Relaxed structures from a DFT study of the reaction O-H* + Si2Cl6 → O-Si(SiCl3)Cl2* + HCl (first ligand exchange; SiCl3 = trichlorosilyl) on amorphous InGaZnO4 with 6.9 OH per nm²

They can include metastable forms and reference structures, such as a clean host or a free molecule. Learned potentials proposed many of the starting structures, and made any amorphous part.

A slab (Cl6Ga12H14In12O55Si2Zn12), relaxed in r2SCAN+rVV10 with the first 49 atoms held:
113
Lattice="10.829 0 0 0.3179 10.7511 0 0 0 30" pbc="T T F"
H 6.159 1.301 6.038
H 9.985 6.903 6
O 6.706 1.677 6.732
H 1.831 8.44 6.737
O 10.09 6.826 6.95
O 8.868 9.608 7.05
H 6.772 5.285 7.134
O 2.513 8.651 7.381
H 3.297 10.146 7.561
Zn 3.717 7.121 7.902
Zn 6.086 3.032 8.03
O 6.423 4.947 7.963
O 2.601 5.678 8.016
In 7.698 0.346 8.124
Zn 0.766 6.134 8.088
Ga 9.493 8.29 8.071
O 3.888 10.652 8.162
O 5.386 7.717 8.442
O 4.489 2.702 9.114
O 0.259 7.92 9.051
O 1.716 3.176 9.243
Zn 1.709 9.127 9.236
Ga 4.83 9.322 9.173
O 7.258 2.042 9.269
In 2.622 1.39 9.402
H 9.552 5.044 9.396
O 10.501 5.272 9.447
O 6.345 10.305 9.376
O 8.415 7.617 9.45
In 3.377 4.463 9.578
In 6.727 6.307 9.645
O 9.246 10.389 9.787
O 0.994 0.127 9.881
O 3.435 8.629 10.243
In 5.629 1.426 10.6
O 8.09 4.944 10.619
O 4.987 5.459 10.582
Ga 10.218 0.599 10.681
O 9.913 2.411 10.734
Zn 8.079 2.971 10.749
In 10.23 7.105 10.838
In 7.68 9.351 10.783
In 0.573 3.853 10.89
O 3.678 0.929 11.12
O 2.184 5.177 11.183
Zn 4.381 7.154 11.381
O 6.287 7.765 11.385
O 6.467 2.804 11.964
Zn 2.419 8.977 11.968
O 0.549 8.517 11.906
O 6.558 0.069 11.975
O 1.543 2.327 12.243
O 10.406 5.532 12.192
Zn 5.656 4.566 12.31
Ga 8.683 4.982 12.44
O 9.984 0.342 12.534
O 8.756 8.302 12.472
Ga 2.93 1.198 12.846
O 3.318 7.357 12.897
Ga 7.097 7.526 13.05
Ga 10.245 9.339 13.114
O 8.873 3.294 13.158
O 7.159 5.709 13.179
In 2.289 5.458 13.275
O 3.003 10.152 13.327
In 10.736 2.186 13.525
In 6.534 1.308 13.588
O 4.224 4.612 13.657
O 4.419 1.68 13.88
Zn 4.198 8.622 14.136
O 6.094 8.421 14.257
O 0.936 4.098 14.487
O 1.214 6.695 14.687
O 1.464 1.249 14.818
Ga 4.692 3.265 14.799
O 10.685 9.622 14.898
O 7.447 0.06 14.972
O 6.561 2.999 14.979
Ga 8.347 3.487 14.978
Zn 1.847 10.117 15.053
H 1.818 7.307 15.174
O 9.074 5.142 15.295
O 9.662 2.234 15.409
Zn 9.225 0.388 15.624
O 2.93 8.582 15.587
Ga 0.163 5.458 15.662
Ga 6.946 9.311 15.658
O 8.362 8.26 16.147
In 1.385 2.744 16.183
O 3.578 3.149 16.295
Ga 8.451 6.435 16.544
Zn 10.376 8.488 16.525
H 3.319 8.694 16.464
O 5.523 9.56 16.746
H 3.737 3.827 16.964
O 10.253 6.634 16.964
O 1.168 4.596 17.092
O 6.955 5.73 17.215
H 5.615 10.268 17.39
O 9.086 0.399 17.64
H 0.814 0.719 17.829
O 0.428 1.624 17.791
H 6.491 6.333 17.803
Cl 1.148 9.396 17.837
H 0.673 4.679 17.918
H 8.231 0.125 18.014
Cl 9.309 3.546 18.451
Si 9.738 1.526 18.759
Cl 7.787 1.215 19.89
Cl 2.075 0.982 20.506
Si 0.03 0.958 20.747
Cl 10.66 9.857 21.416
Cl 10.415 2.35 22.167

A slab (Cl6Ga12H14In12O55Si2Zn12), relaxed in r2SCAN+rVV10 with the first 49 atoms held:
113
Lattice="10.829 0 0 0.3179 10.7511 0 0 0 30" pbc="T T F"
H 6.159 1.301 6.038
H 9.985 6.903 6
O 6.706 1.677 6.732
H 1.831 8.44 6.737
O 10.09 6.826 6.95
O 8.868 9.608 7.05
H 6.772 5.285 7.134
O 2.513 8.651 7.381
H 3.297 10.146 7.561
Zn 3.717 7.121 7.902
Zn 6.086 3.032 8.03
O 6.423 4.947 7.963
O 2.601 5.678 8.016
In 7.698 0.346 8.124
Zn 0.766 6.134 8.088
Ga 9.493 8.29 8.071
O 3.888 10.652 8.162
O 5.386 7.717 8.442
O 4.489 2.702 9.114
O 0.259 7.92 9.051
O 1.716 3.176 9.243
Zn 1.709 9.127 9.236
Ga 4.83 9.322 9.173
O 7.258 2.042 9.269
In 2.622 1.39 9.402
H 9.552 5.044 9.396
O 10.501 5.272 9.447
O 6.345 10.305 9.376
O 8.415 7.617 9.45
In 3.377 4.463 9.578
In 6.727 6.307 9.645
O 9.246 10.389 9.787
O 0.994 0.127 9.881
O 3.435 8.629 10.243
In 5.629 1.426 10.6
O 8.09 4.944 10.619
O 4.987 5.459 10.582
Ga 10.218 0.599 10.681
O 9.913 2.411 10.734
Zn 8.079 2.971 10.749
In 10.23 7.105 10.838
In 7.68 9.351 10.783
In 0.573 3.853 10.89
O 3.678 0.929 11.12
O 2.184 5.177 11.183
Zn 4.381 7.154 11.381
O 6.287 7.765 11.385
O 6.467 2.804 11.964
Zn 2.419 8.977 11.968
O 0.567 8.506 11.88
O 6.596 0.08 11.97
O 1.538 2.364 12.12
O 10.392 5.536 12.213
Zn 5.657 4.564 12.296
Ga 8.672 4.971 12.437
O 8.769 8.322 12.435
O 9.961 0.351 12.522
Ga 2.899 1.193 12.867
O 3.308 7.307 12.911
Ga 7.122 7.535 13.076
Ga 10.278 9.345 13.073
O 8.908 3.311 13.232
O 7.175 5.711 13.215
In 2.303 5.413 13.279
O 3.059 10.099 13.329
In 10.756 2.187 13.457
In 6.545 1.278 13.587
O 4.23 4.552 13.635
O 4.461 1.642 13.858
O 6.019 8.51 14.181
Zn 4.106 8.598 14.155
O 1.63 1.333 14.449
O 0.953 4.048 14.541
Ga 4.714 3.223 14.789
O 1.316 6.583 14.817
O 10.821 9.636 14.813
O 7.468 0.06 15.049
O 6.594 2.93 15.017
Ga 8.389 3.349 15.038
Zn 1.914 10.29 15.174
H 1.879 7.257 15.261
O 8.417 7.89 15.386
O 9.742 2.12 15.462
Ga 7.11 9.191 15.492
O 9.093 4.929 15.623
O 2.893 8.656 15.719
Zn 9.264 0.319 15.756
Ga 0.241 5.329 15.77
In 1.51 2.528 16.118
Zn 10.386 8.416 16.211
O 3.607 3.006 16.261
Cl 5.167 5.865 16.348
Ga 8.574 6.437 16.501
H 3.287 8.649 16.599
O 1.396 0.624 16.995
O 10.366 6.693 16.955
H 3.833 3.522 17.059
O 6.321 8.988 17.144
O 0.941 4.243 17.183
O 9.964 9.997 17.342
H 0.649 0.367 17.552
H 6.937 7.729 17.673
H 6.281 9.755 17.722
O 7.316 6.778 17.854
H 0.656 4.381 18.089
H 9.347 9.911 18.073
Si 5.965 5.678 18.296
Cl 7.352 4.125 18.494
Cl 4.271 4.359 18.95
Cl 3.424 7.984 19.252
Si 5.18 7.175 19.953
Cl 6.454 8.748 20.352
Cl 4.837 6.291 21.752

A slab (Cl6Ga12H14In12O55Si2Zn12), relaxed in r2SCAN+rVV10 with the first 49 atoms held:
113
Lattice="10.829 0 0 0.3179 10.7511 0 0 0 30" pbc="T T F"
H 6.159 1.301 6.038
H 9.985 6.903 6
O 6.706 1.677 6.732
H 1.831 8.44 6.737
O 10.09 6.826 6.95
O 8.868 9.608 7.05
H 6.772 5.285 7.134
O 2.513 8.651 7.381
H 3.297 10.146 7.561
Zn 3.717 7.121 7.902
Zn 6.086 3.032 8.03
O 6.423 4.947 7.963
O 2.601 5.678 8.016
In 7.698 0.346 8.124
Zn 0.766 6.134 8.088
Ga 9.493 8.29 8.071
O 3.888 10.652 8.162
O 5.386 7.717 8.442
O 4.489 2.702 9.114
O 0.259 7.92 9.051
O 1.716 3.176 9.243
Zn 1.709 9.127 9.236
Ga 4.83 9.322 9.173
O 7.258 2.042 9.269
In 2.622 1.39 9.402
H 9.552 5.044 9.396
O 10.501 5.272 9.447
O 6.345 10.305 9.376
O 8.415 7.617 9.45
In 3.377 4.463 9.578
In 6.727 6.307 9.645
O 9.246 10.389 9.787
O 0.994 0.127 9.881
O 3.435 8.629 10.243
In 5.629 1.426 10.6
O 8.09 4.944 10.619
O 4.987 5.459 10.582
Ga 10.218 0.599 10.681
O 9.913 2.411 10.734
Zn 8.079 2.971 10.749
In 10.23 7.105 10.838
In 7.68 9.351 10.783
In 0.573 3.853 10.89
O 3.678 0.929 11.12
O 2.184 5.177 11.183
Zn 4.381 7.154 11.381
O 6.287 7.765 11.385
O 6.467 2.804 11.964
Zn 2.419 8.977 11.968
O 0.561 8.512 11.882
O 6.588 0.075 11.979
O 1.54 2.355 12.104
O 10.392 5.538 12.209
Zn 5.667 4.567 12.3
Ga 8.673 4.978 12.438
O 8.761 8.324 12.447
O 9.944 0.349 12.518
Ga 2.893 1.191 12.866
O 3.308 7.314 12.905
Ga 7.113 7.541 13.081
Ga 10.27 9.344 13.079
O 8.901 3.305 13.215
O 7.175 5.716 13.212
In 2.321 5.407 13.272
O 3.063 10.097 13.33
In 10.745 2.186 13.427
In 6.533 1.271 13.598
O 4.254 4.58 13.655
O 4.451 1.643 13.869
O 6.019 8.478 14.224
Zn 4.11 8.597 14.151
O 1.602 1.322 14.431
O 0.944 4.049 14.501
Ga 4.703 3.225 14.791
O 1.353 6.575 14.805
O 10.8 9.647 14.817
O 6.594 2.947 14.997
Ga 8.392 3.37 15.023
O 7.419 0.05 15.092
Zn 1.899 10.283 15.164
H 1.896 7.259 15.256
O 9.74 2.132 15.46
O 9.105 4.978 15.528
O 8.422 7.907 15.454
Ga 7.086 9.171 15.558
Ga 0.25 5.337 15.726
O 2.897 8.657 15.719
Zn 9.225 0.335 15.759
In 1.412 2.507 16.102
O 3.503 3.06 16.209
Zn 10.371 8.447 16.238
Ga 8.624 6.431 16.526
H 3.297 8.676 16.594
H 3.634 3.735 16.888
Cl 5.157 5.526 16.869
O 10.415 6.701 16.933
O 1.368 0.605 16.983
O 0.905 4.241 17.172
O 6.294 8.894 17.204
O 9.959 10.037 17.353
H 0.614 0.335 17.525
H 6.863 7.604 17.744
H 6.184 9.657 17.779
O 7.384 6.717 17.911
H 0.413 4.308 17.996
Cl 5.948 1.74 18.08
H 9.346 9.983 18.091
Cl 8.393 4.308 18.58
Si 6.48 5.372 18.589
Si 5.53 3.331 19.342
Cl 3.474 3.445 19.487
Cl 5.839 6.473 20.229
Cl 6.244 2.809 21.186

A slab (Cl6Ga12H14In12O55Si2Zn12), relaxed in r2SCAN+rVV10 with the first 49 atoms held:
113
Lattice="10.829 0 0 0.3179 10.7511 0 0 0 30" pbc="T T F"
H 6.159 1.301 6.038
H 9.985 6.903 6
O 6.706 1.677 6.732
H 1.832 8.44 6.737
O 10.09 6.826 6.95
O 8.868 9.608 7.05
H 6.772 5.285 7.134
O 2.513 8.651 7.381
H 3.297 10.146 7.561
Zn 3.717 7.121 7.902
Zn 6.086 3.032 8.03
O 6.423 4.947 7.963
O 2.601 5.678 8.016
In 7.698 0.346 8.124
Zn 0.766 6.134 8.088
Ga 9.493 8.29 8.071
O 3.888 10.652 8.162
O 5.386 7.717 8.442
O 4.489 2.702 9.114
O 0.259 7.92 9.051
O 1.716 3.176 9.243
Zn 1.709 9.127 9.236
Ga 4.83 9.322 9.173
O 7.258 2.042 9.269
In 2.622 1.39 9.402
H 9.552 5.044 9.396
O 10.501 5.272 9.447
O 8.415 7.617 9.45
O 6.345 10.305 9.376
In 3.377 4.463 9.578
In 6.727 6.307 9.645
O 9.246 10.39 9.787
O 0.994 0.127 9.881
O 3.435 8.628 10.243
In 5.629 1.426 10.6
O 8.09 4.944 10.619
O 4.987 5.459 10.582
Ga 10.218 0.599 10.681
O 9.913 2.411 10.734
Zn 8.079 2.971 10.749
In 10.23 7.105 10.838
In 7.68 9.351 10.783
In 0.573 3.853 10.89
O 3.678 0.929 11.12
O 2.184 5.177 11.183
Zn 4.381 7.154 11.381
O 6.286 7.765 11.385
O 6.467 2.804 11.964
Zn 2.419 8.978 11.968
O 0.565 8.506 11.882
O 6.591 0.076 11.968
O 1.542 2.366 12.117
O 10.392 5.542 12.213
Zn 5.66 4.564 12.296
Ga 8.671 4.978 12.435
O 8.763 8.327 12.444
O 9.961 0.354 12.521
Ga 2.901 1.191 12.865
O 3.31 7.309 12.913
Ga 7.117 7.541 13.083
Ga 10.275 9.349 13.073
O 8.914 3.321 13.23
O 7.173 5.716 13.215
In 2.302 5.412 13.282
O 3.061 10.097 13.329
In 10.761 2.19 13.456
In 6.553 1.268 13.585
O 4.229 4.547 13.632
O 4.469 1.631 13.851
O 6.03 8.51 14.214
Zn 4.116 8.603 14.151
O 1.639 1.334 14.443
O 0.923 4.044 14.536
Ga 4.721 3.213 14.775
O 10.822 9.628 14.811
O 1.374 6.54 14.873
O 7.481 0.05 15.044
O 6.6 2.937 14.986
Ga 8.399 3.341 15.033
Zn 1.909 10.289 15.167
H 1.913 7.246 15.294
O 8.419 7.855 15.419
O 9.751 2.114 15.451
Ga 7.141 9.182 15.522
O 9.083 4.899 15.687
O 2.907 8.664 15.724
Zn 9.268 0.325 15.778
Ga 0.249 5.309 15.807
In 1.523 2.528 16.112
Zn 10.376 8.411 16.205
O 3.627 2.986 16.254
Cl 5.18 5.856 16.34
Ga 8.58 6.418 16.557
H 3.298 8.684 16.603
O 1.403 0.618 16.978
O 10.382 6.693 16.959
H 3.851 3.497 17.057
O 0.887 4.185 17.242
O 6.489 9.001 17.23
O 9.964 9.991 17.343
H 0.672 0.373 17.56
H 6.99 7.692 17.77
H 6.323 9.78 17.766
H 1.493 4.573 17.886
O 7.297 6.708 17.914
H 9.331 9.923 18.062
Cl 6.6 2.184 18.157
Si 5.822 5.762 18.347
Cl 3.939 4.513 18.886
Cl 9.045 4.19 18.988
Si 7.024 3.915 19.185
Cl 5.198 7.241 19.646
Cl 6.607 3.647 21.155

A slab (Cl5Ga12H13In12O55Si2Zn12), relaxed in r2SCAN+rVV10 with the first 49 atoms held:
111
Lattice="10.829 0 0 0.3179 10.7511 0 0 0 30" pbc="T T F"
H 6.159 1.301 6.038
H 9.985 6.903 6
O 6.706 1.677 6.732
H 1.831 8.44 6.737
O 10.09 6.826 6.95
O 8.868 9.608 7.05
H 6.772 5.285 7.134
O 2.513 8.651 7.381
H 3.297 10.146 7.561
Zn 3.717 7.121 7.902
Zn 6.086 3.032 8.03
O 6.423 4.947 7.963
O 2.601 5.678 8.016
In 7.698 0.346 8.124
Zn 0.766 6.134 8.088
Ga 9.493 8.29 8.071
O 3.888 10.652 8.162
O 5.386 7.717 8.442
O 4.489 2.702 9.114
O 0.259 7.92 9.051
O 1.716 3.176 9.243
Zn 1.709 9.127 9.236
Ga 4.83 9.322 9.173
O 7.258 2.042 9.269
In 2.622 1.39 9.402
H 9.552 5.044 9.396
O 10.501 5.272 9.447
O 6.345 10.305 9.376
O 8.415 7.617 9.45
In 3.377 4.463 9.578
In 6.727 6.307 9.645
O 9.246 10.389 9.787
O 0.994 0.127 9.881
O 3.435 8.629 10.243
In 5.629 1.426 10.6
O 8.09 4.944 10.619
O 4.987 5.459 10.582
Ga 10.218 0.599 10.681
O 9.913 2.411 10.734
Zn 8.079 2.971 10.749
In 10.23 7.105 10.838
In 7.68 9.351 10.783
In 0.573 3.853 10.89
O 3.678 0.929 11.12
O 2.184 5.177 11.183
Zn 4.381 7.154 11.381
O 6.287 7.765 11.385
O 6.467 2.804 11.964
Zn 2.419 8.977 11.968
O 0.569 8.501 11.88
O 6.591 0.081 11.967
O 1.54 2.361 12.123
O 10.402 5.54 12.215
Zn 5.676 4.578 12.286
Ga 8.679 4.98 12.436
O 8.775 8.32 12.427
O 9.966 0.344 12.522
Ga 2.889 1.195 12.864
O 3.285 7.318 12.899
Ga 7.129 7.547 13.095
Ga 10.278 9.339 13.065
O 8.909 3.298 13.182
O 7.181 5.716 13.21
In 2.29 5.442 13.279
O 3.029 10.114 13.329
In 10.753 2.182 13.443
In 6.511 1.243 13.602
O 4.254 4.619 13.65
O 4.431 1.663 13.889
O 5.982 8.516 14.139
Zn 4.085 8.608 14.148
O 1.619 1.341 14.471
O 0.972 4.082 14.529
Ga 4.744 3.262 14.755
O 1.282 6.62 14.836
O 10.796 9.626 14.826
O 6.597 2.929 15.001
Ga 8.392 3.338 14.987
O 7.407 0.014 15.059
Zn 1.906 10.297 15.193
H 1.843 7.274 15.305
O 9.728 2.095 15.407
O 8.324 7.875 15.354
O 9.111 4.918 15.516
Ga 6.99 9.16 15.551
Zn 9.229 0.303 15.663
O 2.915 8.69 15.743
Ga 0.177 5.358 15.751
In 1.551 2.607 16.082
Zn 10.216 8.355 16.115
O 3.655 3.216 16.281
Ga 8.402 6.357 16.447
H 3.448 8.773 16.543
H 3.778 3.955 16.888
O 10.218 6.675 16.937
O 1.418 0.722 16.97
O 5.905 8.931 16.99
O 0.957 4.304 17.185
O 9.608 9.931 17.298
O 6.938 6.035 17.409
H 6.456 6.869 17.514
H 6.016 9.599 17.673
H 1.193 0.52 17.884
H 0.473 4.315 18.016
Cl 5.943 1.323 18.267
Cl 8.745 3.049 18.448
Si 9.322 10.211 18.837
Si 7.762 1.412 19.204
Cl 8.292 8.665 19.688
Cl 11.074 10.465 19.899
Cl 7.469 1.696 21.197

A slab (Cl5Ga12H13In12O55Si2Zn12), relaxed in r2SCAN+rVV10 with the first 49 atoms held:
111
Lattice="10.829 0 0 0.3179 10.7511 0 0 0 30" pbc="T T F"
H 6.159 1.301 6.038
H 9.985 6.903 6
O 6.706 1.677 6.732
H 1.831 8.44 6.737
O 10.09 6.826 6.95
O 8.868 9.608 7.05
H 6.772 5.285 7.134
O 2.513 8.651 7.381
H 3.297 10.146 7.561
Zn 3.717 7.121 7.902
Zn 6.086 3.032 8.03
O 6.423 4.947 7.963
O 2.601 5.678 8.016
In 7.698 0.346 8.124
Zn 0.766 6.134 8.088
Ga 9.493 8.29 8.071
O 3.888 10.652 8.162
O 5.386 7.717 8.442
O 4.489 2.702 9.114
O 0.259 7.92 9.051
O 1.716 3.176 9.243
Zn 1.709 9.127 9.236
Ga 4.83 9.322 9.173
O 7.258 2.042 9.269
In 2.622 1.39 9.402
H 9.552 5.044 9.396
O 10.501 5.272 9.447
O 6.345 10.305 9.376
O 8.415 7.617 9.45
In 3.377 4.463 9.578
In 6.727 6.307 9.645
O 9.246 10.389 9.787
O 0.994 0.127 9.881
O 3.435 8.629 10.243
In 5.629 1.426 10.6
O 8.09 4.944 10.619
O 4.987 5.459 10.582
Ga 10.218 0.599 10.681
O 9.913 2.411 10.734
Zn 8.079 2.971 10.749
In 10.23 7.105 10.838
In 7.68 9.351 10.783
In 0.573 3.853 10.89
O 3.678 0.929 11.12
O 2.184 5.177 11.183
Zn 4.381 7.154 11.381
O 6.287 7.765 11.385
O 6.467 2.804 11.964
Zn 2.419 8.977 11.968
O 0.556 8.511 11.886
O 6.578 0.072 11.969
O 1.545 2.361 12.109
O 10.397 5.536 12.208
Zn 5.67 4.571 12.292
Ga 8.681 4.971 12.44
O 9.971 0.343 12.525
O 8.753 8.317 12.479
Ga 2.907 1.193 12.868
O 3.311 7.316 12.907
Ga 7.096 7.529 13.062
Ga 10.274 9.341 13.103
O 8.912 3.295 13.205
O 7.181 5.709 13.213
In 2.319 5.418 13.28
O 3.067 10.101 13.322
In 10.764 2.181 13.445
In 6.577 1.278 13.586
O 4.272 4.597 13.668
O 4.476 1.647 13.869
O 6.019 8.436 14.231
Zn 4.105 8.612 14.157
O 1.646 1.334 14.438
O 0.986 4.059 14.524
Ga 4.757 3.229 14.769
O 1.328 6.589 14.806
O 10.799 9.594 14.849
O 7.525 0.001 14.963
O 6.627 2.941 15.011
Ga 8.426 3.377 15.021
Zn 1.883 10.286 15.172
H 1.852 7.288 15.255
O 9.762 2.129 15.453
O 9.141 4.98 15.517
Ga 7.03 9.226 15.547
Ga 0.233 5.357 15.743
O 2.896 8.668 15.716
Zn 9.26 0.326 15.772
O 8.325 7.979 15.817
In 1.521 2.552 16.09
O 3.646 3.131 16.271
Zn 10.287 8.445 16.341
Ga 8.537 6.339 16.643
H 3.308 8.753 16.583
O 5.867 9.585 16.939
O 1.438 0.653 16.968
H 3.802 3.789 16.957
O 10.368 6.667 16.983
O 0.982 4.268 17.178
O 10.085 10.109 17.394
H 0.679 0.391 17.512
O 7.257 5.692 17.707
H 0.517 4.319 18.018
H 9.47 10.069 18.133
Cl 6.848 1.274 18.237
H 6.886 6.37 18.279
Si 6.197 10.215 18.357
Cl 2.868 9.142 19.181
Cl 7.483 8.953 19.398
Cl 3.243 1.653 19.554
Si 4.3 10.509 19.703
Cl 4.788 10.194 21.657

A slab (Cl5Ga12H13In12O55Si2Zn12), relaxed in r2SCAN+rVV10 with the first 49 atoms held:
111
Lattice="10.829 0 0 0.3179 10.7511 0 0 0 30" pbc="T T F"
H 6.159 1.301 6.038
H 9.985 6.903 6
O 6.706 1.677 6.732
H 1.831 8.44 6.737
O 10.09 6.826 6.95
O 8.868 9.608 7.05
H 6.772 5.285 7.134
O 2.513 8.651 7.381
H 3.297 10.146 7.561
Zn 3.717 7.121 7.902
Zn 6.086 3.032 8.03
O 6.423 4.947 7.963
O 2.601 5.678 8.016
In 7.698 0.346 8.124
Zn 0.766 6.134 8.088
Ga 9.493 8.29 8.071
O 3.888 10.652 8.162
O 5.386 7.717 8.442
O 4.489 2.702 9.114
O 0.259 7.92 9.051
O 1.716 3.176 9.243
Zn 1.709 9.127 9.236
Ga 4.83 9.322 9.173
O 7.258 2.042 9.269
In 2.622 1.39 9.402
H 9.552 5.044 9.396
O 10.501 5.272 9.447
O 6.345 10.305 9.376
O 8.415 7.617 9.45
In 3.377 4.463 9.578
In 6.727 6.307 9.645
O 9.246 10.389 9.787
O 0.994 0.127 9.881
O 3.435 8.629 10.243
In 5.629 1.426 10.6
O 8.09 4.944 10.619
O 4.987 5.459 10.582
Ga 10.218 0.599 10.681
O 9.913 2.411 10.734
Zn 8.079 2.971 10.749
In 10.23 7.105 10.838
In 7.68 9.351 10.783
In 0.573 3.853 10.89
O 3.678 0.929 11.12
O 2.184 5.177 11.183
Zn 4.381 7.154 11.381
O 6.287 7.765 11.385
O 6.467 2.804 11.964
Zn 2.419 8.977 11.968
O 0.558 8.512 11.884
O 6.59 0.078 11.969
O 1.538 2.362 12.117
O 10.397 5.541 12.211
Zn 5.667 4.566 12.294
Ga 8.676 4.98 12.433
O 9.954 0.346 12.522
O 8.76 8.312 12.475
Ga 2.894 1.187 12.867
O 3.311 7.317 12.906
Ga 7.096 7.533 13.063
Ga 10.275 9.342 13.093
O 8.909 3.321 13.226
O 7.183 5.712 13.219
In 2.315 5.422 13.276
O 3.064 10.101 13.32
In 10.746 2.182 13.441
In 6.547 1.262 13.601
O 4.248 4.572 13.641
O 4.456 1.64 13.874
O 6.028 8.442 14.211
Zn 4.113 8.612 14.164
O 1.608 1.315 14.44
O 0.942 4.059 14.525
Ga 4.718 3.227 14.776
O 1.369 6.576 14.832
O 10.789 9.609 14.842
O 7.453 0.008 15.029
O 6.601 2.944 15.018
Ga 8.402 3.385 15.03
Zn 1.9 10.277 15.191
H 1.898 7.265 15.291
O 9.738 2.127 15.456
O 9.1 4.965 15.635
Ga 6.936 9.225 15.624
Zn 9.22 0.32 15.735
O 2.917 8.678 15.737
Ga 0.247 5.358 15.757
O 8.284 7.999 15.883
In 1.454 2.527 16.093
O 3.569 3.089 16.248
Zn 10.294 8.482 16.332
Cl 5.068 5.959 16.489
H 3.461 8.817 16.525
Ga 8.604 6.399 16.697
H 3.673 3.812 16.878
O 5.647 9.464 16.876
O 1.411 0.646 17.007
O 10.423 6.707 16.97
O 0.958 4.256 17.183
H 5.596 10.373 17.186
O 10.024 10.133 17.394
H 0.632 0.384 17.52
H 0.531 4.334 18.041
O 7.575 6.023 18.144
H 9.377 10.069 18.101
Si 6.079 5.518 18.252
Cl 6.003 3.475 18.498
Cl 2.921 5.547 19.759
Cl 4.59 8.404 19.886
Si 4.776 6.386 19.977
Cl 5.548 5.853 21.785

A slab (Cl5Ga12H13In12O55Si2Zn12), relaxed in r2SCAN+rVV10 with the first 49 atoms held:
111
Lattice="10.829 0 0 0.3179 10.7511 0 0 0 30" pbc="T T F"
H 6.159 1.301 6.038
H 9.985 6.903 6
O 6.706 1.677 6.732
H 1.832 8.44 6.737
O 10.09 6.826 6.95
O 8.868 9.608 7.05
H 6.772 5.285 7.134
O 2.513 8.651 7.381
H 3.297 10.146 7.561
Zn 3.717 7.121 7.902
Zn 6.086 3.032 8.03
O 6.423 4.947 7.963
O 2.601 5.678 8.016
In 7.698 0.346 8.124
Zn 0.766 6.134 8.088
Ga 9.493 8.29 8.071
O 3.888 10.652 8.162
O 5.386 7.717 8.442
O 4.489 2.702 9.114
O 0.259 7.92 9.051
O 1.716 3.176 9.243
Zn 1.709 9.127 9.236
Ga 4.83 9.322 9.173
O 7.258 2.042 9.269
In 2.622 1.39 9.402
H 9.552 5.044 9.396
O 10.501 5.272 9.447
O 8.415 7.617 9.45
O 6.345 10.305 9.376
In 3.377 4.463 9.578
In 6.727 6.307 9.645
O 9.246 10.39 9.787
O 0.994 0.127 9.881
O 3.435 8.628 10.243
In 5.629 1.426 10.6
O 8.09 4.944 10.619
O 4.987 5.459 10.582
Ga 10.218 0.599 10.681
O 9.913 2.411 10.734
Zn 8.079 2.971 10.749
In 10.23 7.105 10.838
In 7.68 9.351 10.783
In 0.573 3.853 10.89
O 3.678 0.929 11.12
O 2.184 5.177 11.183
Zn 4.381 7.154 11.381
O 6.286 7.765 11.385
O 6.467 2.804 11.964
Zn 2.419 8.978 11.968
O 0.56 8.507 11.885
O 6.6 0.084 11.968
O 1.537 2.361 12.121
O 10.399 5.539 12.21
Zn 5.666 4.566 12.291
Ga 8.677 4.981 12.433
O 9.965 0.345 12.524
O 8.761 8.315 12.469
Ga 2.895 1.191 12.866
O 3.31 7.318 12.909
Ga 7.099 7.537 13.065
Ga 10.276 9.341 13.091
O 8.913 3.314 13.21
O 7.183 5.715 13.221
In 2.308 5.428 13.276
O 3.049 10.11 13.319
In 10.754 2.18 13.455
In 6.54 1.259 13.603
O 4.244 4.574 13.638
O 4.456 1.646 13.871
O 6.014 8.486 14.17
Zn 4.096 8.622 14.167
O 1.628 1.333 14.457
O 0.969 4.058 14.538
Ga 4.727 3.234 14.771
O 1.323 6.593 14.809
O 10.775 9.616 14.844
O 6.602 2.949 15.021
Ga 8.403 3.372 15.012
O 7.42 0.023 15.065
Zn 1.874 10.299 15.195
H 1.854 7.29 15.258
O 9.726 2.113 15.444
O 9.12 4.95 15.591
Ga 6.949 9.202 15.594
Zn 9.206 0.315 15.747
O 2.863 8.687 15.712
Ga 0.244 5.356 15.756
O 8.296 7.958 15.75
In 1.513 2.552 16.107
O 3.63 3.079 16.276
Zn 10.282 8.46 16.312
Cl 4.862 6.191 16.369
H 3.35 8.758 16.543
Ga 8.571 6.376 16.624
O 5.714 9.268 16.926
O 1.4 0.67 17.02
H 3.817 3.71 16.983
O 10.38 6.692 16.973
O 0.981 4.277 17.188
H 5.691 10.12 17.372
O 9.984 10.097 17.392
H 0.621 0.428 17.54
H 0.565 4.358 18.05
O 7.418 5.966 17.955
H 9.332 10.021 18.094
Si 5.853 6.094 18.179
Cl 5.127 4.366 19.05
Cl 3.556 8.821 19.176
Si 5.297 7.855 19.639
Cl 6.837 9.193 19.872
Cl 5.025 7.026 21.491
